Relaxed structures: F-43m ZnTe(100) on Pbam PbZrO3(001)

4 cells of ZnTe(100) on 1 of PbZrO3(001), with [010] along [100]; the film is strained by −3.0% and −3.4% in the plane and +3.6% along its normal. The learned potential PET-MAD placed the film on the substrate, for up to three pairs of terminations. DFT then relaxed up to 6 Å on each side of the interface, with the rest of the substrate held and the rest of the film rigid, and the same atoms of each slab alone.

The interface (72 O, 24 Pb, 24 Te, 24 Zn and 24 Zr atoms), relaxed in r2SCAN+rVV10:
168
Lattice="5.8805 0 0 0 11.8044 0 0 0 56" pbc="T T F"
Pb 0.816 1.592 7.12
Pb 3.758 4.315 7.12
O 4.185 7.847 7.424
O 1.24 9.854 7.423
Pb 1.85 7.668 7.462
Pb 4.792 10.034 7.457
O 4.606 2.264 7.587
O 1.671 3.641 7.586
O 0.28 0.316 9.013
O 3.228 5.578 9.019
O 0.258 6.092 9.255
O 3.192 11.617 9.251
Zr 4.489 7.271 9.389
Zr 1.544 10.436 9.388
Zr 4.364 1.495 9.524
Zr 1.427 4.406 9.523
O 2.529 8.52 9.529
O 5.467 9.186 9.528
O 2.973 2.888 10.03
O 0.034 3.013 10.028
O 4.71 1.018 11.532
Pb 1.242 1.542 11.511
Pb 4.179 4.365 11.511
O 1.774 4.884 11.534
O 4.12 7.146 11.453
Pb 1.685 7.46 11.521
Pb 4.629 10.252 11.523
O 1.182 10.557 11.452
O 0.182 2.816 13.295
O 3.122 3.086 13.295
O 2.759 8.718 13.295
O 5.699 8.989 13.295
Zr 4.36 1.469 13.56
Zr 1.42 4.433 13.56
Zr 4.46 7.371 13.56
Zr 1.52 10.335 13.56
O 2.94 0 13.74
O 0 5.902 13.74
O 0 0 13.947
O 2.94 5.902 13.947
Pb 1.189 1.45 15.605
O 4.562 1.858 15.605
O 1.622 4.045 15.605
Pb 4.129 4.452 15.605
Pb 1.752 7.352 15.605
O 4.259 7.76 15.605
O 1.319 9.947 15.605
Pb 4.692 10.354 15.605
O 0 0 17.263
O 2.94 5.902 17.263
O 2.94 0 17.47
O 0 5.902 17.47
Zr 4.36 1.469 17.651
Zr 1.42 4.433 17.651
Zr 4.46 7.371 17.651
Zr 1.52 10.335 17.651
O 0.182 2.816 17.916
O 3.122 3.086 17.916
O 2.759 8.718 17.916
O 5.699 8.989 17.916
O 4.705 1.11 19.702
Pb 1.231 1.52 19.702
Pb 4.172 4.382 19.702
O 1.764 4.792 19.702
O 4.116 7.013 19.702
Pb 1.709 7.422 19.702
Pb 4.649 10.284 19.702
O 1.176 10.694 19.702
O 0.182 2.816 21.488
O 3.122 3.086 21.488
O 2.759 8.718 21.488
O 5.699 8.989 21.488
Zr 4.36 1.469 21.753
Zr 1.42 4.433 21.753
Zr 4.46 7.371 21.753
Zr 1.52 10.335 21.753
O 2.94 0 21.933
O 0 5.902 21.933
O 0 0 22.14
O 2.94 5.902 22.14
Pb 1.189 1.45 23.798
O 4.562 1.858 23.798
O 1.622 4.045 23.798
Pb 4.129 4.452 23.798
Pb 1.752 7.352 23.798
O 4.259 7.76 23.798
O 1.319 9.947 23.798
Pb 4.692 10.354 23.798
O 0 0 25.456
O 2.94 5.902 25.456
O 2.94 -0.001 25.583
O 0 5.901 25.628
Zr 4.363 1.46 25.834
Zr 1.415 4.431 25.834
Zr 4.465 7.37 25.834
Zr 1.513 10.344 25.834
O 3.077 3.054 26.124
O 2.809 8.755 26.13
O 0.144 2.839 26.165
O 5.738 8.963 26.167
O 4.469 1.116 27.895
Pb 4.223 4.302 27.943
O 1.715 4.794 27.895
O 4.168 7.007 27.895
Pb 1.655 7.499 27.945
O 1.423 10.69 27.895
Pb 1.388 1.583 27.983
Pb 4.467 10.211 27.978
O 0.062 2.922 29.565
O 2.989 2.971 29.604
O 2.892 8.831 29.597
O 5.812 8.89 29.564
Zr 1.416 4.463 29.846
Zr 4.466 7.338 29.846
Zr 4.461 1.451 29.855
Zr 1.414 10.353 29.854
O 0.005 5.906 29.967
O 0.011 0.01 30.05
O 2.95 11.795 30.228
O 2.944 5.899 30.274
Zn 2.94 5.901 32.198
Zn 2.943 11.8 32.162
Te 4.582 1.676 33.045
Te 1.283 4.222 33.044
Te 4.594 7.583 33.044
Te 1.296 10.128 33.045
Zn 5.879 0 34.603
Zn 2.935 2.949 34.642
Zn 5.878 5.902 34.609
Zn 2.941 8.854 34.643
Te 1.47 1.458 36.201
Te 4.402 4.441 36.2
Te 1.474 7.362 36.2
Te 4.406 10.346 36.201
Zn 2.938 0 37.771
Zn 5.879 2.951 37.771
Zn 2.938 5.902 37.771
Zn 5.879 8.853 37.771
Te 4.409 1.475 39.347
Te 1.468 4.426 39.347
Te 4.409 7.377 39.347
Te 1.468 10.328 39.347
Zn 5.879 0 40.923
Zn 2.938 2.951 40.923
Zn 5.879 5.902 40.923
Zn 2.938 8.853 40.923
Te 1.468 1.475 42.499
Te 4.409 4.426 42.499
Te 1.468 7.377 42.499
Te 4.409 10.328 42.499
Zn 2.938 0 44.075
Zn 5.879 2.951 44.075
Zn 2.938 5.902 44.075
Zn 5.879 8.853 44.075
Te 4.42 1.487 45.651
Te 1.457 4.414 45.652
Te 4.42 7.389 45.651
Te 1.457 10.317 45.652
Zn 5.88 -0.001 47.244
Zn 2.937 2.949 47.245
Zn 5.88 5.902 47.244
Zn 2.937 8.851 47.245
Te 1.698 1.244 48.885
Zn 5.873 2.953 48.929
Te 4.171 4.664 48.879
Te 1.698 7.147 48.885
Zn 5.873 8.855 48.929
Te 4.171 10.566 48.879

The strained slab of F-43m ZnTe(100) alone (24 Te and 24 Zn atoms), relaxed in r2SCAN+rVV10:
48
Lattice="5.8805 0 0 0 11.8044 0 0 0 30.24" pbc="T T F"
Zn 2.935 0.005 7.112
Zn 2.936 5.907 7.112
Te 4.644 1.71 7.165
Te 1.236 4.194 7.167
Te 4.644 7.612 7.166
Te 1.235 10.097 7.166
Zn 5.874 -0.001 8.803
Zn 2.937 2.95 8.803
Zn 5.875 5.901 8.803
Zn 2.936 8.853 8.803
Te 1.479 1.462 10.397
Te 4.396 4.436 10.397
Te 1.48 7.364 10.397
Te 4.396 10.338 10.397
Zn 2.938 -0.001 11.971
Zn 5.878 2.95 11.971
Zn 2.938 5.901 11.971
Zn 5.878 8.852 11.971
Te 4.408 1.475 13.547
Te 1.468 4.426 13.547
Te 4.408 7.377 13.547
Te 1.468 10.328 13.547
Zn 5.878 -0.001 15.123
Zn 2.938 2.95 15.123
Zn 5.878 5.901 15.123
Zn 2.938 8.852 15.123
Te 1.468 1.475 16.698
Te 4.408 4.426 16.698
Te 1.468 7.377 16.698
Te 4.408 10.328 16.698
Zn 2.938 -0.001 18.274
Zn 5.878 2.95 18.274
Zn 2.938 5.901 18.274
Zn 5.878 8.852 18.274
Te 4.42 1.486 19.851
Te 1.457 4.414 19.851
Te 4.42 7.388 19.851
Te 1.457 10.316 19.851
Zn 5.879 -0.001 21.444
Zn 2.937 2.949 21.445
Zn 5.879 5.901 21.444
Zn 2.937 8.851 21.445
Te 1.698 1.244 23.085
Zn 5.872 2.953 23.128
Te 4.17 4.664 23.078
Te 1.698 7.146 23.085
Zn 5.872 8.855 23.128
Te 4.17 10.566 23.078

The interface (72 O, 24 Pb, 24 Te, 24 Zn and 24 Zr atoms), relaxed in r2SCAN+rVV10:
168
Lattice="5.8805 0 0 0 11.8044 0 0 0 56" pbc="T T F"
Pb 1.123 1.361 7.226
Pb 4.069 4.543 7.234
Pb 1.805 7.257 7.241
Pb 4.75 10.448 7.24
O 4.814 0.945 7.364
O 1.878 4.953 7.365
O 3.997 6.843 7.367
O 1.06 10.867 7.366
O 0.334 2.697 9.046
O 3.272 3.201 9.044
O 2.614 8.608 9.046
O 5.556 9.095 9.041
Zr 4.384 1.483 9.331
Zr 1.443 4.419 9.331
Zr 4.435 7.383 9.33
Zr 1.496 10.324 9.331
O 5.875 5.896 9.399
O 2.944 11.802 9.402
O 2.935 5.903 9.869
O 5.878 11.8 9.871
Pb 1.174 1.439 11.406
O 4.551 1.85 11.394
O 1.608 4.05 11.394
Pb 4.113 4.468 11.406
Pb 1.763 7.347 11.408
O 4.275 7.749 11.393
O 1.337 9.956 11.394
Pb 4.701 10.369 11.408
O 0 0 13.058
O 2.94 5.902 13.058
O 2.94 0 13.265
O 0 5.902 13.265
Zr 4.36 1.469 13.445
Zr 1.42 4.433 13.445
Zr 4.46 7.371 13.445
Zr 1.52 10.335 13.445
O 0.182 2.816 13.71
O 3.122 3.086 13.71
O 2.759 8.718 13.71
O 5.699 8.989 13.71
O 4.705 1.11 15.496
Pb 1.231 1.52 15.496
Pb 4.172 4.382 15.496
O 1.764 4.792 15.496
O 4.116 7.013 15.496
Pb 1.709 7.422 15.496
Pb 4.649 10.284 15.496
O 1.176 10.694 15.496
O 0.182 2.816 17.282
O 3.122 3.086 17.282
O 2.759 8.718 17.282
O 5.699 8.989 17.282
Zr 4.36 1.469 17.548
Zr 1.42 4.433 17.548
Zr 4.46 7.371 17.548
Zr 1.52 10.335 17.548
O 2.94 0 17.728
O 0 5.902 17.728
O 0 0 17.935
O 2.94 5.902 17.935
Pb 1.189 1.45 19.593
O 4.562 1.858 19.593
O 1.622 4.045 19.593
Pb 4.129 4.452 19.593
Pb 1.752 7.352 19.593
O 4.259 7.76 19.593
O 1.319 9.947 19.593
Pb 4.692 10.354 19.593
O 0 0 21.251
O 2.94 5.902 21.251
O 2.94 0 21.458
O 0 5.902 21.458
Zr 4.36 1.469 21.638
Zr 1.42 4.433 21.638
Zr 4.46 7.371 21.638
Zr 1.52 10.335 21.638
O 0.182 2.816 21.903
O 3.122 3.086 21.903
O 2.759 8.718 21.903
O 5.699 8.989 21.903
O 4.705 1.11 23.689
Pb 1.231 1.52 23.689
Pb 4.172 4.382 23.689
O 1.764 4.792 23.689
O 4.116 7.013 23.689
Pb 1.709 7.422 23.689
Pb 4.649 10.284 23.689
O 1.176 10.694 23.689
O 0.173 2.826 25.43
O 5.723 8.96 25.419
O 3.106 3.072 25.479
O 2.788 8.742 25.469
Zr 4.372 1.478 25.723
Zr 1.445 4.435 25.736
Zr 4.432 7.376 25.736
Zr 1.505 10.322 25.724
O 5.86 5.882 25.905
O 2.933 0.005 25.951
O 5.874 11.798 26.138
O 2.935 5.902 26.187
Pb 1.248 1.383 27.816
O 4.587 1.854 27.782
O 1.361 4.07 27.793
Pb 4.345 4.546 27.845
O 4.526 7.718 27.794
O 1.292 9.948 27.782
Pb 4.629 10.425 27.839
Pb 1.53 7.281 27.913
O 2.948 5.888 29.417
O 0.006 0 29.451
O 2.954 11.788 29.497
O 0.014 5.914 29.564
Zr 4.321 1.505 29.735
Zr 1.487 4.394 29.745
Zr 4.391 7.396 29.749
Zr 1.557 10.309 29.735
O 2.84 8.751 29.844
O 2.996 3.006 29.871
O 5.806 8.922 30.143
O 0.047 2.896 30.151
Zn 0.032 2.912 32.077
Zn 5.85 8.886 32.069
Te 4.233 1.263 32.936
Te 1.657 4.617 32.94
Te 4.236 7.172 32.939
Te 1.657 10.523 32.933
Zn 2.949 2.944 34.501
Zn 0.007 5.894 34.531
Zn 2.942 8.844 34.501
Zn 0.006 11.797 34.533
Te 1.472 1.483 36.093
Te 4.422 4.404 36.094
Te 1.47 7.385 36.094
Te 4.42 10.305 36.092
Zn 0.005 2.943 37.664
Zn 2.946 5.894 37.664
Zn 0.005 8.845 37.664
Zn 2.946 11.796 37.664
Te 4.416 1.468 39.24
Te 1.476 4.419 39.24
Te 4.416 7.37 39.24
Te 1.476 10.321 39.24
Zn 2.946 2.943 40.816
Zn 0.005 5.894 40.816
Zn 2.946 8.845 40.816
Zn 0.005 11.796 40.816
Te 1.476 1.468 42.392
Te 4.416 4.419 42.392
Te 1.476 7.37 42.392
Te 4.416 10.321 42.392
Zn 0.005 2.943 43.968
Zn 2.946 5.894 43.968
Zn 0.005 8.845 43.968
Zn 2.946 11.796 43.968
Te 4.404 1.456 45.544
Te 1.487 4.43 45.544
Te 4.404 7.358 45.544
Te 1.487 10.332 45.544
Zn 2.947 2.943 47.137
Zn 0.004 5.892 47.138
Zn 2.947 8.845 47.137
Zn 0.004 11.794 47.138
Te 1.238 1.706 48.771
Te 4.646 4.188 48.778
Zn 2.94 5.896 48.822
Te 1.238 7.608 48.771
Te 4.646 10.09 48.778
Zn 2.94 11.799 48.822

The interface (72 O, 24 Pb, 24 Te, 24 Zn and 24 Zr atoms), relaxed in r2SCAN+rVV10:
168
Lattice="5.8805 0 0 0 11.8044 0 0 0 56" pbc="T T F"
O 0.055 2.835 7.203
O 2.994 3.064 7.204
O 2.888 8.742 7.201
O 5.832 8.959 7.191
O 2.938 0.002 7.477
Zr 4.312 1.585 7.505
Zr 1.372 4.317 7.506
O 5.872 5.895 7.483
Zr 4.505 7.492 7.505
Zr 1.564 10.216 7.508
O 2.937 5.903 7.787
O 0.001 11.802 7.787
Pb 1.255 1.322 9.303
Pb 4.201 4.589 9.3
Pb 1.68 7.224 9.312
Pb 4.617 10.495 9.319
O 4.401 1.775 9.444
O 1.453 4.12 9.445
O 4.426 7.681 9.445
O 1.484 10.019 9.447
O 0.002 0 11.042
O 2.937 5.905 11.039
O 5.878 5.901 11.381
O 2.945 11.802 11.378
Zr 4.368 1.481 11.521
Zr 1.427 4.426 11.52
Zr 4.452 7.381 11.52
Zr 1.513 10.328 11.521
O 0.182 2.816 11.777
O 3.122 3.086 11.777
O 2.759 8.718 11.777
O 5.699 8.989 11.777
O 4.705 1.11 13.563
Pb 1.231 1.52 13.563
Pb 4.172 4.382 13.563
O 1.764 4.792 13.563
O 4.116 7.013 13.563
Pb 1.709 7.422 13.563
Pb 4.649 10.284 13.563
O 1.176 10.694 13.563
O 0.182 2.816 15.349
O 3.122 3.086 15.349
O 2.759 8.718 15.349
O 5.699 8.989 15.349
Zr 4.36 1.469 15.615
Zr 1.42 4.433 15.615
Zr 4.46 7.371 15.615
Zr 1.52 10.335 15.615
O 2.94 0 15.795
O 0 5.902 15.795
O 0 0 16.002
O 2.94 5.902 16.002
Pb 1.189 1.45 17.66
O 4.562 1.858 17.66
O 1.622 4.045 17.66
Pb 4.129 4.452 17.66
Pb 1.752 7.352 17.66
O 4.259 7.76 17.66
O 1.319 9.947 17.66
Pb 4.692 10.354 17.66
O 0 0 19.318
O 2.94 5.902 19.318
O 2.94 0 19.525
O 0 5.902 19.525
Zr 4.36 1.469 19.705
Zr 1.42 4.433 19.705
Zr 4.46 7.371 19.705
Zr 1.52 10.335 19.705
O 0.182 2.816 19.971
O 3.122 3.086 19.971
O 2.759 8.718 19.971
O 5.699 8.989 19.971
O 4.705 1.11 21.756
Pb 1.231 1.52 21.756
Pb 4.172 4.382 21.756
O 1.764 4.792 21.756
O 4.116 7.013 21.756
Pb 1.709 7.422 21.756
Pb 4.649 10.284 21.756
O 1.176 10.694 21.756
O 0.182 2.816 23.542
O 3.122 3.086 23.542
O 2.759 8.718 23.542
O 5.699 8.989 23.542
Zr 4.36 1.469 23.808
Zr 1.42 4.433 23.808
Zr 4.46 7.371 23.808
Zr 1.52 10.335 23.808
O 2.94 0 23.988
O 0 5.902 23.988
O 0 0 24.195
O 2.94 5.902 24.195
Pb 1.183 1.421 25.848
O 1.648 4.057 25.847
Pb 4.095 4.452 25.841
O 4.527 1.836 25.865
Pb 1.766 7.351 25.867
O 4.283 7.744 25.861
O 1.306 9.953 25.851
Pb 4.718 10.364 25.855
O 5.878 0.004 27.425
O 2.986 5.878 27.467
Zr 4.392 1.475 27.915
Zr 1.415 4.382 27.907
O 0.038 5.947 27.885
Zr 4.432 7.39 27.906
Zr 1.518 10.307 27.924
O 2.951 11.797 27.853
O 0.248 2.731 28.167
O 3.182 3.107 28.177
O 2.651 8.602 28.151
O 5.616 9.042 28.167
O 1.868 4.914 29.818
O 1.037 10.854 29.826
Pb 1.639 7.179 29.917
O 4.798 1.023 29.999
Pb 1.272 1.321 29.968
Pb 4.054 4.509 29.976
O 4.066 6.996 29.99
Pb 4.75 10.347 30.008
Zn 4.405 1.346 31.893
Zn 4.351 7.268 31.907
Te 0.102 3.063 32.869
Te 0.088 8.938 32.865
Te 2.706 11.594 32.909
Te 2.729 5.672 33.016
Zn 1.419 1.441 34.502
Zn 4.361 10.295 34.497
Zn 4.394 4.348 34.553
Zn 1.423 7.348 34.55
Te 2.892 2.889 36.099
Te 5.829 5.866 36.103
Te 2.907 8.819 36.091
Te 5.827 11.765 36.081
Zn 4.361 1.429 37.666
Zn 1.42 4.38 37.666
Zn 4.361 7.331 37.666
Zn 1.42 10.282 37.666
Te 5.831 2.905 39.242
Te 2.89 5.856 39.242
Te 5.831 8.807 39.242
Te 2.89 11.758 39.242
Zn 1.42 1.429 40.818
Zn 4.361 4.38 40.818
Zn 1.42 7.331 40.818
Zn 4.361 10.282 40.818
Te 2.89 2.905 42.394
Te 5.831 5.856 42.394
Te 2.89 8.807 42.394
Te 5.831 11.758 42.394
Zn 4.361 1.429 43.97
Zn 1.42 4.38 43.97
Zn 4.361 7.331 43.97
Zn 1.42 10.282 43.97
Te 5.843 2.916 45.546
Te 2.879 5.844 45.547
Te 5.843 8.818 45.546
Te 2.879 11.746 45.547
Zn 1.421 1.429 47.139
Zn 4.36 4.378 47.14
Zn 1.421 7.331 47.139
Zn 4.36 10.28 47.14
Te 5.593 0.192 48.773
Te 3.12 2.674 48.78
Zn 1.415 4.382 48.823
Te 5.593 6.094 48.773
Te 3.12 8.576 48.78
Zn 1.415 10.284 48.823
